Relaxed crystal structures

Y5Os4Si14 (P21/c), relaxed in r2SCAN:
{"group": "P2_1/c", "cell": {"a": 12.822, "b": 8.03, "c": 7.931, "beta": 98.49}, "sites": [["Y", "2a", 0, 0, 0], ["Y", "4e", 0.3624, 0.2452, 0.3421], ["Y", "4e", 0.3636, 0.7488, 0.3369], ["Os", "4e", 0.0005, 0.6268, 0.8707], ["Os", "4e", 0.2528, 0.5, 0.5599], ["Si", "4e", 0.0001, 0.6665, 0.1651], ["Si", "4e", 0.1777, 0.0066, 0.7618], ["Si", "4e", 0.1775, 0.2209, 0.5495], ["Si", "4e", 0.1777, 0.5063, 0.8225], ["Si", "4e", 0.1779, 0.7205, 0.0366], ["Si", "4e", 0.4398, 0.5004, 0.6061], ["Si", "4e", 0.4493, 0.0002, 0.6146]]}

YAu2Si2 (I4/mmm), relaxed in PBEsol:
{"group": "I4/mmm", "cell": {"a": 4.208, "c": 10.166}, "sites": [["Y", "2a", 0, 0, 0], ["Au", "4d", 0, 0.5, 0.25], ["Si", "4e", 0, 0, 0.3875]]}

Lu3YOs2 (P4/mmm), relaxed in r2SCAN:
{"group": "P4/mmm", "cell": {"a": 3.354, "c": 12.165}, "sites": [["Y", "1a", 0, 0, 0], ["Lu", "2h", 0.5, 0.5, 0.234], ["Os", "2g", 0, 0, 0.3597], ["Lu", "1d", 0.5, 0.5, 0.5]]}

Lu6YOs3 (P4/mmm), relaxed in r2SCAN:
{"group": "P4/mmm", "cell": {"a": 3.339, "c": 21.506}, "sites": [["Y", "1a", 0, 0, 0], ["Lu", "2h", 0.5, 0.5, 0.1358], ["Os", "2g", 0, 0, 0.211], ["Lu", "2h", 0.5, 0.5, 0.2847], ["Lu", "2g", 0, 0, 0.4257], ["Os", "1d", 0.5, 0.5, 0.5]]}

Lu6YOs3 (Pmma), no spin, relaxed in r2SCAN:
{"group": "Pmma", "cell": {"a": 6.663, "b": 21.656, "c": 3.335}, "sites": [["Y", "2e", 0.25, 0, 0.1103], ["Lu", "4h", 0, 0.1374, 0.5], ["Os", "4k", 0.25, 0.212, 0.0023], ["Lu", "4h", 0, 0.2854, 0.5], ["Lu", "4k", 0.25, 0.4261, -0.0002], ["Os", "2d", 0, 0.5, 0.5]]}

YSc6Os3 (P4/mmm), relaxed in r2SCAN:
{"group": "P4/mmm", "cell": {"a": 3.232, "c": 20.402}, "sites": [["Y", "1a", 0, 0, 0], ["Sc", "2h", 0.5, 0.5, 0.1395], ["Os", "2g", 0, 0, 0.2153], ["Sc", "2h", 0.5, 0.5, 0.2892], ["Sc", "2g", 0, 0, 0.4253], ["Os", "1d", 0.5, 0.5, 0.5]]}

YAg2Si2 (I4/mmm), relaxed in r2SCAN:
{"group": "I4/mmm", "cell": {"a": 4.131, "c": 10.765}, "sites": [["Y", "2a", 0, 0, 0], ["Ag", "4d", 0, 0.5, 0.25], ["Si", "4e", 0, 0, 0.394]]}

Lu6YOs3 (P63mc), relaxed in r2SCAN:
{"group": "P6_3mc", "cell": {"a": 9.667, "c": 5.869}, "sites": [["Y", "2b", "1/3", "2/3", 0.03], ["Lu", "6c", 0.1281, 0.8719, 0.285], ["Lu", "6c", 0.5393, 0.4607, 0.057], ["Os", "6c", 0.8154, 0.1846, 0.3139]]}

Lu6YOs3 (P4mm), relaxed in r2SCAN:
{"group": "P4mm", "cell": {"a": 3.343, "c": 21.507}, "sites": [["Lu", "1a", 0, 0, 0], ["Y", "1b", 0.5, 0.5, 0.1393], ["Os", "1a", 0, 0, 0.2189], ["Lu", "1b", 0.5, 0.5, 0.2916], ["Lu", "1a", 0, 0, 0.4319], ["Os", "1b", 0.5, 0.5, 0.5062], ["Lu", "1a", 0, 0, 0.5805], ["Lu", "1b", 0.5, 0.5, 0.7203], ["Os", "1a", 0, 0, 0.7937], ["Lu", "1b", 0.5, 0.5, 0.8691]]}
